Relaxed structures from a DFT study of these cases:
- an O vacancy near the interface of amorphous Al2O3 on amorphous InGa3Zn2O8
- an O vacancy with added 2 H near the interface of amorphous Al2O3 on amorphous InGa3Zn2O8

They can include metastable forms and reference structures, such as a clean host or a free molecule. Learned potentials proposed many of the starting structures, and made any amorphous part.

A periodic cell (Al52Ga30H2In10O157Zn20), relaxed in HSE06:
271
Lattice="11 0 0 0 11 0 0 0 25.3497" pbc="T T T"
Ga 8.368 3.947 0.218
O 7.859 9.366 0.22
O 0.273 9.903 0.275
In 2.53 3.897 0.401
Zn 7.528 0.313 0.699
Zn 3.587 0.677 0.669
O 5.6 7.19 0.693
Ga 9.577 9.088 0.92
Ga 5.535 5.241 0.952
Ga 3.443 7.336 0.98
O 3.679 5.466 1.118
O 8.945 5.499 1.141
O 5.781 3.19 1.193
In 10.975 6.196 1.231
O 1.511 7.72 1.174
O 8.978 2.863 1.588
Zn 10.925 2.881 1.648
O 0.331 0.994 1.738
O 2.959 2.299 1.666
O 3.273 10.115 1.739
Zn 1.427 9.695 1.891
O 8.97 10.547 2.134
O 6.268 0.359 2.19
O 0.73 4.485 2.332
O 9.866 7.806 2.32
Ga 6.03 2.106 2.614
O 5.974 5.518 2.789
Zn 8.294 6.41 2.762
O 3.929 7.81 2.755
Ga 10.272 0.391 3.137
O 7.241 7.996 3.098
Zn 8.682 3.662 3.275
Ga 5.607 7.292 3.347
Ga 3.843 9.87 3.45
Ga 2.81 2.021 3.452
In 7.275 10.006 3.456
O 0.362 9.848 3.597
O 7.268 2.455 3.931
O 4.634 2.551 3.851
Zn 4.757 4.59 3.92
O 0.923 6.738 3.882
Ga 10.691 8.091 3.96
O 2.869 0.356 4.132
Ga 1.237 4.824 4.069
O 9.973 1.841 4.287
O 8.673 5.233 4.3
Zn 2.779 7.134 4.28
O 5.414 9.714 4.371
O 1.737 2.958 4.566
O 3.072 5.215 4.653
O 8.608 10.67 4.936
O 2.955 8.905 5.01
Zn 1.606 10.329 5.115
Ga 8.265 1.51 5.213
O 5.142 7.183 5.172
Ga 5.433 2.443 5.564
O 5.866 4.249 5.638
O 10.006 8.026 5.634
O 0.478 4.704 5.801
Zn 10.655 2.918 5.859
Ga 4.612 8.821 5.963
O 6.59 1.124 6.071
In 7.773 4.958 6.189
O 8.702 2.849 6.51
In 2.393 3.873 6.512
Zn 4.76 5.851 6.469
Zn 10.706 6.333 6.592
O 3.995 2.433 6.729
In 9.061 9.552 6.688
O 0.614 10.302 6.714
O 4.521 10.409 6.976
O 7.049 9.138 7.198
O 0.91 2.49 7.438
Ga 6.294 10.8 7.372
O 9.131 5.719 7.461
O 1.249 7.083 7.507
Zn 1.493 0.644 7.745
O 3.526 5.104 7.737
O 6.267 5.956 7.712
O 4.2 8.007 7.783
Ga 0.84 8.784 7.816
O 8.784 0.247 8.036
Ga 4.413 1.892 8.43
In 8.014 2.209 8.509
O 10.088 8.947 8.516
O 6.101 1.166 8.665
Zn 2.799 6.692 8.727
Ga 3.852 9.756 8.651
In 6.142 7.799 8.784
O 3.122 0.698 8.857
Ga 5.459 4.806 9.031
O 2.052 9.439 8.989
Ga 0.322 2.721 9.214
O 7.12 3.969 9.187
Zn 8.777 5.126 9.247
O 0.226 0.841 9.642
O 9.621 3.218 9.564
O 4.429 3.281 9.623
O 5.48 9.688 9.591
Ga 9.583 10.892 9.72
O 1.517 3.984 9.815
Ga 9.512 7.931 9.944
O 7.779 7.368 9.959
O 4.847 6.226 10.06
O 10.09 6.251 10.311
Zn 1.898 10.995 10.354
O 8.242 0.997 10.521
Zn 6.312 0.215 10.556
O 2.093 6.912 10.665
Ga 2.991 3.342 10.753
O 9.797 9.486 11.021
In 0.706 5.4 11.214
O 2.259 1.758 11.414
O 2.978 9.856 11.439
In 9.041 2.616 11.687
Zn 7.767 6.409 11.704
O 5.357 1.05 11.949
Ga 4.375 6.252 11.867
Ga 2.212 8.299 11.919
O 10.96 3.482 12.12
O 3.415 4.57 12.076
O 8.271 4.617 12.115
Zn 3.586 0.342 12.547
O 6.024 6.891 12.453
Ga 0.921 1.587 12.754
Ga 9.857 9.076 12.872
O 10.108 1.17 12.978
O 3.457 7.431 13.009
O 8.472 7.858 12.974
O 0.614 8.291 12.998
Ga 5.898 2.111 13.322
O 0.661 5.64 13.304
O 1.684 0.055 13.488
O 7.711 2.482 13.468
H 5.412 3.67 13.472
Ga 6.706 8.266 13.528
H 3.77 1.742 13.597
Zn 3.467 3.376 13.631
O 6.607 10.054 13.742
Al 8.092 4.204 13.794
Al 0.214 4.066 13.882
O 1.449 2.798 14.037
Al 0.712 7.055 14.298
O 9.784 9.952 14.497
O 9.627 3.987 14.632
Ga 9.637 0.814 14.749
O 7.505 5.565 14.774
Al 3.733 7.493 14.835
O 4.2 5.72 15.049
O 5.638 1.484 15.13
O 5.802 7.625 15.092
O 3.371 9.333 15.051
Al 1.987 10.494 15.094
Al 6.53 10.929 15.228
O 2.087 6.834 15.312
O 10.336 7.246 15.357
O 3.294 3.437 15.636
Al 5.862 5.799 15.599
Al 8.743 6.519 15.779
O 8.134 0.44 15.867
Al 1.564 2.524 15.872
O 0.873 4.297 15.868
Al 2.62 5.166 15.868
O 2.355 0.942 16.044
O 10.661 1.902 15.956
Al 10.022 8.944 16.014
O 8.306 8.241 16.115
O 0.735 9.652 16.07
Al 4.839 2.716 16.192
Al 9.916 3.583 16.419
O 5.9 4.125 16.417
O 5.796 9.87 16.437
Al 6.612 8.26 16.704
Al 4.124 9.423 16.665
O 9.067 5.187 16.925
O 8.213 2.886 16.977
O 4.122 7.713 17
O 6.783 6.381 17.128
Al 7.402 4.428 17.334
Al 8.066 1.227 17.473
O 2.667 5.341 17.621
O 4.424 1.956 17.683
O 3.01 10.213 17.667
O 1.669 2.583 17.792
Al 1.267 9.642 17.779
Al 2.804 1.033 17.926
Al 2.971 7.017 18.143
O 10.28 9.121 18.095
O 10.453 3.496 18.209
O 6.65 0.622 18.323
O 1.502 7.98 18.256
Al 1.302 4.367 18.353
O 6.901 8.552 18.435
O 9.478 0.823 18.463
Al 0.046 1.817 18.521
O 1.013 0.226 18.582
O 0.217 5.754 18.596
Al 7.338 6.855 18.899
Al 9.559 5.087 18.952
Al 10.853 7.457 18.958
O 7.603 4.8 19.058
O 9.085 6.889 19.059
Al 5.253 1.563 19.225
Al 9.564 10.259 19.332
Al 6.479 10.076 19.381
O 3.514 0.947 19.681
O 4.832 9.376 19.673
O 3.574 6.818 19.773
O 6.072 2.932 20.129
O 1.983 4.267 20.074
O 6.066 6.457 20.074
O 0.58 1.914 20.241
O 8.07 10.062 20.205
Al 1.084 0.169 20.475
Al 6.249 4.72 20.516
O 5.852 0.486 20.622
Al 5.014 7.847 20.64
O 2.191 9.755 20.587
O 9.871 4.726 20.673
O 0.272 7.517 20.679
Al 3.865 10.472 20.678
Al 3.044 5.517 20.815
O 10.538 10.345 20.765
Al 1.402 3.05 21.243
O 4.465 4.612 21.381
Al 6.679 1.845 21.481
Al 0.135 5.846 21.528
Al 1.819 8.164 21.531
O 6.355 8.591 21.614
O 1.893 6.268 21.913
O 3.683 8.22 21.878
Al 7.71 9.58 21.88
O 8.351 2.361 21.98
O 7.278 4.894 22.028
Al 8.968 4.237 22.149
O 1.104 0.417 22.267
O 2.774 2.463 22.253
O 0.498 3.996 22.387
O 4.012 10.949 22.472
Al 10.721 10.19 22.585
Al 4.226 3.399 22.651
O 9.196 9.067 22.708
O 7.208 0.103 22.847
O 5.715 2.463 22.84
O 9.872 6.048 22.762
Al 2.575 0.835 23.038
O 0.91 8.843 23.033
Al 6.653 5.781 23.438
O 5.086 6.411 23.406
Al 8.528 1.363 23.461
Al 9.329 7.487 23.541
Al 4.294 7.929 23.478
Al 5.473 10.82 23.51
O 10.034 0.483 23.864
O 9.325 3.792 23.942
O 7.66 7.122 24.03
Al 0.091 3.975 24.064
O 5.46 9.161 24.137
O 4.111 3.491 24.41
O 2.963 8.03 24.631
O 2.152 0.557 24.687
Al 5.766 2.599 24.763
O 6.694 4.598 24.826
Al 1.131 8.402 24.777
O 5.171 0.87 24.893
O 7.582 1.911 24.86
O 0.972 5.154 25.008
O 10.344 7.715 24.981
Al 6.648 8.2 25.05
O 0.562 2.597 25.061
Al 0.442 0.756 25.218

A periodic cell (Al52Ga30H2In10O157Zn20), relaxed in HSE06:
271
Lattice="11 0 0 0 11 0 0 0 25.3497" pbc="T T T"
Ga 8.363 3.942 0.22
O 7.86 9.362 0.22
O 0.271 9.899 0.273
In 2.526 3.897 0.404
Zn 7.53 0.306 0.697
Zn 3.584 0.679 0.67
O 5.601 7.193 0.699
Ga 5.535 5.242 0.947
Ga 9.577 9.082 0.921
Ga 3.438 7.335 0.98
O 3.679 5.466 1.118
O 8.943 5.492 1.145
O 5.787 3.188 1.195
In 10.973 6.19 1.231
O 1.508 7.715 1.171
O 8.975 2.859 1.593
O 0.333 0.99 1.734
O 2.963 2.301 1.67
Zn 10.924 2.877 1.654
O 3.276 10.118 1.742
Zn 1.431 9.691 1.884
O 8.974 10.539 2.136
O 6.277 0.356 2.193
O 0.734 4.481 2.336
O 9.871 7.798 2.322
Ga 6.043 2.101 2.613
O 5.982 5.519 2.783
Zn 8.296 6.41 2.767
O 3.926 7.813 2.753
Ga 10.279 0.382 3.133
O 7.244 7.998 3.1
Zn 8.683 3.667 3.276
Ga 5.608 7.295 3.33
Ga 2.824 2.019 3.455
Ga 3.845 9.874 3.453
In 7.283 10.006 3.466
O 0.37 9.841 3.591
O 7.277 2.449 3.94
O 4.649 2.547 3.853
Zn 4.773 4.585 3.913
O 0.941 6.733 3.886
Ga 10.704 8.083 3.956
O 2.87 0.356 4.137
Ga 1.253 4.822 4.07
O 9.994 1.836 4.281
O 8.687 5.235 4.304
Zn 2.796 7.135 4.293
O 5.416 9.728 4.375
O 1.753 2.957 4.569
O 3.092 5.21 4.658
O 8.625 10.668 4.939
O 2.956 8.912 5.016
Zn 1.6 10.331 5.115
Ga 8.295 1.51 5.213
O 5.135 7.198 5.157
Ga 5.473 2.449 5.558
O 5.897 4.257 5.627
O 10.024 8.02 5.631
O 0.509 4.699 5.809
Zn 10.694 2.907 5.855
Ga 4.613 8.832 5.964
O 6.627 1.135 6.091
In 7.802 4.965 6.202
Zn 4.793 5.854 6.444
O 8.742 2.849 6.505
In 2.431 3.868 6.51
Zn 10.739 6.335 6.584
O 4.04 2.442 6.731
In 9.103 9.56 6.695
O 0.598 10.294 6.709
O 4.544 10.419 6.98
O 7.089 9.152 7.216
O 0.956 2.477 7.436
Ga 6.315 10.802 7.376
O 9.171 5.726 7.465
O 1.298 7.072 7.492
O 3.586 5.095 7.738
O 6.296 5.986 7.684
Zn 1.511 0.612 7.76
O 4.218 8.024 7.786
Ga 0.857 8.765 7.806
O 8.845 0.25 8.056
Ga 4.451 1.905 8.433
In 8.05 2.209 8.5
O 10.109 8.886 8.502
O 6.135 1.163 8.68
Zn 2.847 6.694 8.72
Ga 3.873 9.771 8.659
In 6.167 7.809 8.785
O 3.159 0.718 8.864
O 2.058 9.494 8.944
Ga 5.467 4.823 8.989
O 7.137 3.98 9.11
Ga 0.369 2.736 9.203
Zn 8.787 5.128 9.237
O 9.662 3.226 9.549
O 4.483 3.288 9.635
O 5.504 9.696 9.599
O 0.264 0.86 9.663
Ga 9.615 10.913 9.748
O 1.57 3.983 9.827
Ga 9.498 7.914 9.938
O 4.855 6.252 10.027
O 7.777 7.32 9.975
Zn 1.938 0.03 10.357
O 10.05 6.235 10.389
O 8.269 1.015 10.531
Zn 6.354 0.217 10.558
O 2.073 6.942 10.63
Ga 3.055 3.364 10.773
O 9.784 9.478 11.002
In 0.731 5.416 11.209
O 2.366 1.77 11.441
O 3.016 9.842 11.381
In 9.151 2.603 11.673
Zn 7.835 6.318 11.737
Ga 4.436 6.284 11.847
Ga 2.229 8.305 11.898
O 5.454 0.993 12.036
O 10.987 3.564 12.117
O 8.167 4.449 12.142
O 3.498 4.623 12.063
O 6.081 6.868 12.445
Zn 3.704 0.281 12.522
Ga 1.048 1.57 12.778
O 10.265 1.127 12.854
Ga 9.857 9.088 12.852
O 3.492 7.453 12.983
O 8.506 7.821 12.974
O 0.645 8.347 12.997
O 0.725 5.677 13.308
H 4.09 2.136 13.432
Ga 6.01 2.082 13.403
O 1.945 0.11 13.504
H 6.046 3.726 13.512
Ga 6.74 8.232 13.542
O 7.969 2.21 13.659
Zn 3.424 3.573 13.69
Al 8.002 4.076 13.843
O 6.599 10.011 13.791
Al 0.213 4.111 13.878
O 1.484 2.849 14.021
Al 0.74 7.098 14.291
O 9.718 10.034 14.423
Ga 9.44 0.961 14.591
O 9.611 4.088 14.613
O 7.485 5.532 14.782
Al 3.754 7.486 14.813
O 4.181 5.676 14.999
O 5.771 7.592 15.086
O 3.381 9.309 15.078
Al 2.021 10.492 15.125
O 5.625 1.449 15.17
O 2.105 6.853 15.32
O 10.336 7.294 15.307
Al 6.517 10.882 15.283
Al 5.844 5.77 15.592
O 3.265 3.444 15.685
Al 8.773 6.496 15.709
O 10.601 1.955 15.836
O 8.116 0.383 15.913
Al 1.521 2.536 15.868
O 0.856 4.319 15.859
Al 2.593 5.179 15.89
Al 9.963 9.005 15.922
O 0.695 9.671 16.029
O 2.321 0.962 16.058
O 8.278 8.211 16.071
Al 4.805 2.698 16.215
Al 9.895 3.601 16.395
O 5.871 4.105 16.423
O 5.773 9.828 16.479
Al 6.595 8.216 16.712
Al 4.105 9.382 16.707
O 8.19 2.895 16.942
O 9.056 5.208 16.921
O 4.124 7.675 17.03
O 6.734 6.357 17.145
Al 7.384 4.444 17.324
Al 8.052 1.236 17.471
O 2.643 5.343 17.637
O 2.956 10.203 17.644
O 4.387 1.939 17.702
O 1.624 2.586 17.795
Al 1.198 9.64 17.758
Al 2.763 1.024 17.933
O 10.269 9.138 18.104
O 10.42 3.499 18.2
Al 2.944 7.017 18.16
O 1.475 7.982 18.241
O 6.633 0.63 18.329
Al 1.281 4.367 18.366
O 6.905 8.537 18.438
O 9.46 0.847 18.476
O 0.989 0.231 18.583
Al 0.02 1.831 18.552
O 0.201 5.753 18.603
Al 7.325 6.84 18.905
Al 9.542 5.085 18.953
Al 10.83 7.461 18.956
O 7.593 4.789 19.057
O 9.07 6.885 19.074
Al 5.228 1.552 19.234
Al 9.553 10.275 19.335
Al 6.469 10.067 19.369
O 3.481 0.931 19.691
O 4.817 9.368 19.655
O 3.55 6.819 19.786
O 6.054 2.921 20.137
O 1.972 4.263 20.082
O 6.049 6.445 20.078
O 8.056 10.073 20.202
O 0.569 1.914 20.258
Al 1.082 0.164 20.476
Al 6.237 4.709 20.518
O 5.825 0.473 20.625
Al 5.003 7.842 20.634
O 2.181 9.744 20.591
O 9.862 4.717 20.674
O 0.264 7.513 20.678
Al 3.857 10.458 20.684
Al 3.032 5.513 20.826
O 10.527 10.353 20.768
Al 1.397 3.047 21.255
O 4.453 4.607 21.389
Al 6.668 1.829 21.483
Al 0.124 5.843 21.526
Al 1.81 8.159 21.53
O 6.346 8.591 21.601
O 1.881 6.267 21.922
O 3.679 8.223 21.879
Al 7.7 9.58 21.873
O 8.341 2.357 21.978
O 7.269 4.888 22.028
Al 8.958 4.231 22.148
O 1.1 0.41 22.27
O 2.769 2.459 22.262
O 0.491 3.995 22.392
O 4.003 10.941 22.479
Al 10.714 10.187 22.584
Al 4.222 3.393 22.658
O 9.186 9.066 22.706
O 7.199 0.105 22.84
O 5.708 2.455 22.844
O 9.862 6.045 22.762
Al 2.569 0.829 23.041
O 0.899 8.838 23.033
Al 6.648 5.78 23.436
O 5.08 6.411 23.413
Al 8.524 1.363 23.46
Al 9.324 7.486 23.538
Al 4.29 7.93 23.477
Al 5.467 10.819 23.511
O 10.028 0.481 23.866
O 9.319 3.786 23.943
O 7.654 7.12 24.028
Al 0.084 3.973 24.067
O 5.461 9.159 24.134
O 4.11 3.488 24.416
O 2.96 8.033 24.632
O 2.148 0.556 24.691
Al 5.764 2.593 24.766
O 6.691 4.598 24.826
Al 1.125 8.397 24.774
O 5.17 0.865 24.899
O 7.58 1.907 24.862
O 0.968 5.151 25.01
O 10.338 7.71 24.98
Al 6.646 8.198 25.049
O 0.557 2.596 25.064
Al 0.438 0.754 25.217
